Relaxed structures from a DFT study of SiMe3(NEt2) adsorbed on Si0.5Ge0.5(100)-(2×1), with one H on each dimer atom

They can include metastable forms and reference structures, such as a clean host or a free molecule. Learned potentials proposed many of the starting structures, and made any amorphous part.

A slab (C7Ge28H43NSi29), relaxed in r2SCAN+rVV10 with the first 32 atoms held:
108
Lattice="11.0667 0 0 0 11.0667 0 0 0 32" pbc="T T F"
H 3.598 0.842 5.015
H 9.121 0.841 5.006
H 4.704 1.916 5.021
H 10.257 1.954 5.036
H 0.807 3.582 5.037
H 6.372 3.599 5.017
H 1.93 4.685 5.029
H 7.483 4.721 5.046
H 9.133 6.326 5.044
H 3.584 6.371 5
H 4.724 7.489 5.036
H 10.237 7.505 5.044
H 0.831 9.102 5.049
H 6.342 9.119 5.042
H 1.928 10.234 5.017
H 7.467 10.225 5.018
Ge 2.767 0 5.959
Ge 8.3 0 5.959
Si 0 2.767 5.959
Ge 5.533 2.767 5.959
Ge 2.767 5.533 5.959
Si 8.3 5.533 5.959
Si 0 8.3 5.959
Si 5.533 8.3 5.959
Si 1.383 1.383 7.343
Ge 6.917 1.383 7.343
Si 4.15 4.15 7.343
Ge 9.683 4.15 7.343
Si 1.383 6.917 7.343
Si 6.917 6.917 7.343
Ge 4.15 9.683 7.343
Ge 9.683 9.683 7.343
Si 2.725 2.808 8.674
Si 0.051 5.512 8.703
Ge 5.532 5.535 8.72
Ge 2.754 8.277 8.743
Si 8.258 8.303 8.687
Si 5.549 11.047 8.715
Ge -0.001 0.044 8.76
Ge 8.332 2.741 8.788
Ge 4.117 1.386 9.983
Ge 9.664 6.9 9.984
Si 1.371 4.129 10.136
Si 6.931 4.165 10.059
Si 1.397 9.701 10.058
Si 9.718 1.397 10.227
Ge 4.162 6.917 10.224
Ge 6.904 9.663 10.168
Ge 5.531 2.78 11.364
Si 8.277 5.545 11.354
Ge 11.051 8.322 11.361
Si 2.772 11.058 11.355
Si 0.042 2.764 11.577
Ge 2.73 5.491 11.623
Si 5.537 8.303 11.644
Ge 8.342 11.055 11.628
Si 1.462 1.288 12.822
Ge 9.635 4.238 12.839
Si 6.99 6.837 12.849
Si 4.08 9.773 12.836
Ge 6.832 1.436 12.917
Ge 1.286 6.991 12.93
Si 9.78 9.607 12.908
Ge 4.225 4.074 12.961
Si 5.005 0.454 14.099
Ge 7.789 3.313 14.147
Si 6.08 5.063 14.112
Si 10.521 6.046 14.128
Ge 8.801 7.783 14.122
Ge 2.262 8.885 14.123
Si 0.507 10.593 14.063
Ge 3.263 2.167 14.154
H 5.387 0.047 15.484
H 5.767 5.456 15.517
H 10.84 5.627 15.522
H 0.157 11.005 15.457
H 2.84 2.487 15.595
H 8.196 2.971 15.591
H 2.659 5.959 15.646
H 8.382 8.159 15.553
H 2.639 8.572 15.577
H 4.624 7.388 16.195
H 1.944 4.757 16.721
C 2.693 5.551 16.66
H 3.672 5.086 16.802
H 0.469 7.993 16.785
H 5.093 8.974 16.754
H 3.592 10.756 17.002
C 4.772 7.984 17.102
H 6.821 7.323 17.393
H 1.918 10.374 17.412
C 0.621 7.558 17.776
N 3.502 8.12 17.797
C 2.913 10.543 17.83
H 10.926 6.788 17.925
C 5.877 7.351 17.943
Si 2.344 6.844 17.965
H 5.612 6.327 18.216
H 2.875 0.362 18.469
H 0.435 8.345 18.513
C 3.376 9.319 18.616
H 6.04 7.912 18.866
H 4.334 9.536 19.107
H 2.666 9.128 19.429
C 2.432 6.028 19.651
H 1.662 5.259 19.759
H 3.404 5.553 19.809
H 2.285 6.751 20.457

A slab (C7Ge28H43NSi29), relaxed in r2SCAN+rVV10 with the first 32 atoms held:
108
Lattice="11.0667 0 0 0 11.0667 0 0 0 32" pbc="T T F"
H 3.598 0.842 5.015
H 9.121 0.841 5.006
H 4.704 1.916 5.021
H 10.257 1.954 5.036
H 0.807 3.582 5.037
H 6.372 3.599 5.017
H 1.93 4.685 5.029
H 7.483 4.721 5.046
H 9.133 6.326 5.044
H 3.584 6.371 5
H 4.724 7.489 5.036
H 10.237 7.505 5.044
H 0.831 9.102 5.049
H 6.342 9.119 5.042
H 1.928 10.234 5.017
H 7.467 10.225 5.018
Ge 2.767 0 5.959
Ge 8.3 0 5.959
Si 0 2.767 5.959
Ge 5.533 2.767 5.959
Ge 2.767 5.533 5.959
Si 8.3 5.533 5.959
Si 0 8.3 5.959
Si 5.533 8.3 5.959
Si 1.383 1.383 7.343
Ge 6.917 1.383 7.343
Si 4.15 4.15 7.343
Ge 9.683 4.15 7.343
Si 1.383 6.917 7.343
Si 6.917 6.917 7.343
Ge 4.15 9.683 7.343
Ge 9.683 9.683 7.343
Si 2.724 2.807 8.675
Si 0.05 5.512 8.702
Ge 5.534 5.533 8.722
Ge 2.751 8.28 8.742
Si 8.259 8.303 8.689
Si 5.551 11.047 8.713
Ge 11.063 0.046 8.762
Ge 8.334 2.739 8.786
Ge 4.12 1.384 9.983
Ge 9.665 6.898 9.986
Si 1.363 4.126 10.135
Si 6.936 4.16 10.059
Si 1.393 9.703 10.059
Si 9.715 1.4 10.233
Ge 4.159 6.92 10.219
Ge 6.909 9.67 10.168
Ge 5.539 2.771 11.363
Si 8.283 5.539 11.356
Ge 11.048 8.324 11.365
Si 2.768 11.061 11.354
Si 0.035 2.766 11.588
Ge 2.723 5.492 11.61
Si 5.536 8.309 11.631
Ge 8.342 11.062 11.642
Si 1.46 1.287 12.825
Si 6.984 6.84 12.828
Si 4.082 9.776 12.829
Ge 6.829 1.438 12.943
Ge 4.222 4.076 12.934
Ge 9.632 4.241 12.864
Ge 1.282 6.985 12.927
Si 9.781 9.611 12.918
Si 4.989 0.454 14.11
Ge 3.263 2.183 14.142
Si 6.052 5.088 14.099
Si 10.518 6.06 14.144
Ge 8.784 7.783 14.111
Ge 2.272 8.872 14.114
Si 0.52 10.584 14.069
Ge 7.761 3.34 14.16
H 5.326 0.027 15.501
H 5.707 5.502 15.492
H 10.853 5.68 15.547
H 8.322 8.141 15.533
H 0.202 10.97 15.472
H 2.858 2.543 15.577
H 8.141 3.028 15.615
H 2.682 8.535 15.558
H 0.147 2.445 15.807
H 9.253 1.006 16.125
H 8.768 10.437 16.5
H 10.317 8.676 16.727
C 0.065 2.783 16.844
H 2.255 0.291 16.948
C 9.037 0.332 16.96
H 10.153 3.253 16.966
H 0.819 3.56 16.996
H 6.96 0.95 17.114
H 0.859 9.041 17.354
C 10.896 8.82 17.641
C 7.848 0.874 17.747
N 10.239 0.154 17.756
C 2.056 0.691 17.945
Si 0.326 1.401 18.076
H 8.071 1.87 18.139
H 2.81 1.453 18.158
H 10.885 7.877 18.195
C 10.318 9.958 18.478
H 7.606 0.227 18.593
H 2.206 10.945 18.663
H 9.322 9.678 18.845
H 10.934 10.09 19.375
C 0.139 2.103 19.806
H 10.231 2.577 19.935
H 0.907 2.853 20.016
H 0.229 1.324 20.567

A slab (C7Ge28H43NSi29), relaxed in r2SCAN+rVV10 with the first 32 atoms held:
108
Lattice="11.0667 0 0 0 11.0667 0 0 0 32" pbc="T T F"
H 3.598 0.842 5.015
H 9.121 0.841 5.006
H 4.704 1.916 5.021
H 10.257 1.954 5.036
H 0.807 3.582 5.037
H 6.372 3.599 5.017
H 1.93 4.685 5.029
H 7.483 4.721 5.046
H 9.133 6.326 5.044
H 3.584 6.371 5
H 4.724 7.489 5.036
H 10.237 7.505 5.044
H 0.831 9.102 5.049
H 6.342 9.119 5.042
H 1.928 10.234 5.017
H 7.467 10.225 5.018
Ge 2.767 0 5.959
Ge 8.3 0 5.959
Si 0 2.767 5.959
Ge 5.533 2.767 5.959
Ge 2.767 5.533 5.959
Si 8.3 5.533 5.959
Si 0 8.3 5.959
Si 5.533 8.3 5.959
Si 1.383 1.383 7.343
Ge 6.917 1.383 7.343
Si 4.15 4.15 7.343
Ge 9.683 4.15 7.343
Si 1.383 6.917 7.343
Si 6.917 6.917 7.343
Ge 4.15 9.683 7.343
Ge 9.683 9.683 7.343
Si 2.724 2.806 8.673
Si 0.05 5.513 8.703
Ge 5.536 5.532 8.721
Ge 2.753 8.278 8.743
Si 8.258 8.304 8.688
Si 5.55 11.046 8.715
Ge 11.063 0.046 8.76
Ge 8.333 2.739 8.789
Ge 4.117 1.383 9.983
Ge 9.665 6.902 9.985
Si 1.366 4.125 10.133
Si 6.935 4.162 10.062
Si 1.393 9.704 10.056
Si 9.715 1.395 10.233
Ge 4.167 6.919 10.22
Ge 6.91 9.668 10.171
Ge 5.535 2.772 11.363
Si 8.283 5.545 11.357
Ge 11.048 8.33 11.363
Si 2.767 11.058 11.355
Si 0.036 2.761 11.583
Ge 2.731 5.489 11.606
Si 5.543 8.306 11.639
Ge 8.341 11.058 11.646
Si 1.459 1.286 12.827
Si 6.993 6.839 12.845
Si 4.085 9.776 12.83
Ge 6.828 1.442 12.938
Ge 4.225 4.076 12.94
Ge 9.63 4.234 12.851
Ge 1.29 6.985 12.911
Si 9.78 9.605 12.928
Si 4.991 0.455 14.109
Ge 3.26 2.181 14.146
Si 6.061 5.079 14.105
Si 10.537 6.046 14.123
Ge 8.804 7.77 14.131
Ge 2.276 8.866 14.113
Si 0.523 10.58 14.073
Ge 7.773 3.333 14.16
H 5.325 0.026 15.498
H 5.709 5.491 15.497
H 10.907 5.656 15.516
H 0.209 10.976 15.477
H 2.84 2.531 15.583
H 8.161 3.019 15.612
H 8.383 8.116 15.566
H 2.673 8.523 15.559
H 8.183 0.401 15.714
H 10.15 1.839 16.237
C 8.229 0.006 16.733
H 6 2.429 16.828
H 10.616 3.435 16.768
H 7.484 10.277 16.81
H 9.211 10.613 16.87
H 9.109 5.217 17.018
C 10.302 2.449 17.134
H 1.288 1.797 17.416
H 7.442 4.835 17.451
C 6.156 2.013 17.827
N 9.037 2.59 17.837
C 8.44 5.01 17.856
H 5.399 1.24 17.989
Si 7.883 1.313 18.024
C 0.349 1.833 17.975
H 0.089 0.813 18.268
H 5.964 2.811 18.55
H 8.408 5.902 18.487
C 8.916 3.795 18.648
H 0.521 2.41 18.887
H 9.878 4.019 19.127
H 8.216 3.608 19.47
C 7.981 0.519 19.72
H 7.214 10.816 19.842
H 8.955 0.05 19.88
H 7.835 1.253 20.517

A slab (C7Ge28H43NSi29), relaxed in r2SCAN+rVV10 with the first 32 atoms held:
108
Lattice="11.0667 0 0 0 11.0667 0 0 0 32" pbc="T T F"
H 3.598 0.842 5.015
H 9.121 0.841 5.006
H 4.704 1.916 5.021
H 10.257 1.954 5.036
H 0.807 3.582 5.037
H 6.372 3.599 5.017
H 1.93 4.685 5.029
H 7.483 4.721 5.046
H 9.133 6.326 5.044
H 3.584 6.371 5
H 4.724 7.489 5.036
H 10.237 7.505 5.044
H 0.831 9.102 5.049
H 6.342 9.119 5.042
H 1.928 10.234 5.017
H 7.467 10.225 5.018
Ge 2.767 0 5.959
Ge 8.3 0 5.959
Si 0 2.767 5.959
Ge 5.533 2.767 5.959
Ge 2.767 5.533 5.959
Si 8.3 5.533 5.959
Si 0 8.3 5.959
Si 5.533 8.3 5.959
Si 1.383 1.383 7.343
Ge 6.917 1.383 7.343
Si 4.15 4.15 7.343
Ge 9.683 4.15 7.343
Si 1.383 6.917 7.343
Si 6.917 6.917 7.343
Ge 4.15 9.683 7.343
Ge 9.683 9.683 7.343
Si 2.725 2.806 8.675
Si 0.051 5.513 8.701
Ge 5.532 5.535 8.722
Ge 2.755 8.277 8.741
Si 8.258 8.303 8.689
Si 5.549 11.046 8.714
Ge 11.065 0.044 8.761
Ge 8.33 2.742 8.787
Ge 4.118 1.382 9.984
Ge 9.667 6.9 9.983
Si 1.37 4.131 10.133
Si 6.931 4.164 10.062
Si 1.398 9.699 10.056
Si 9.712 1.398 10.227
Ge 4.163 6.922 10.225
Ge 6.903 9.665 10.17
Ge 5.532 2.774 11.365
Si 8.281 5.547 11.354
Ge 11.056 8.322 11.362
Si 2.772 11.053 11.356
Si 0.036 2.767 11.571
Ge 2.731 5.495 11.618
Si 5.537 8.308 11.649
Ge 8.335 11.058 11.633
Si 1.454 1.289 12.808
Ge 9.634 4.238 12.841
Si 6.992 6.838 12.846
Ge 6.825 1.436 12.933
Ge 4.227 4.079 12.95
Ge 1.287 6.986 12.935
Si 9.778 9.607 12.903
Si 4.082 9.779 12.851
Si 4.988 0.468 14.121
Ge 3.244 2.182 14.136
Ge 7.785 3.32 14.148
Si 6.076 5.069 14.106
Si 10.52 6.046 14.132
Ge 8.803 7.785 14.119
Ge 2.252 8.889 14.125
Si 0.499 10.602 14.06
H 5.335 0.075 15.517
H 5.755 5.454 15.508
H 10.845 5.636 15.53
H 8.397 8.168 15.549
H 0.156 11.016 15.454
H 2.786 2.513 15.566
H 8.207 2.983 15.589
H 2.622 8.572 15.581
H 5.679 7.994 15.821
H 3.728 6.54 16.14
H 3.253 4.902 16.516
H 4.802 3.155 16.73
H 7.805 5.866 16.943
C 5.594 8.329 16.859
C 3.517 5.865 16.976
H 4.611 8.79 16.982
H 6.342 9.111 17.013
H 1.437 6.468 17.134
H 6.413 3.519 17.352
C 5.386 3.295 17.643
N 4.721 5.694 17.771
C 2.327 6.401 17.765
C 7.605 6.253 17.945
Si 5.87 6.947 18.088
H 5.378 2.35 18.192
H 8.352 7.021 18.163
H 2.545 7.398 18.154
C 4.81 4.429 18.488
H 2.092 5.753 18.612
H 7.766 5.436 18.654
H 3.817 4.145 18.861
H 5.432 4.561 19.38
C 5.686 7.645 19.82
H 4.707 8.11 19.954
H 6.448 8.401 20.026
H 5.787 6.866 20.58
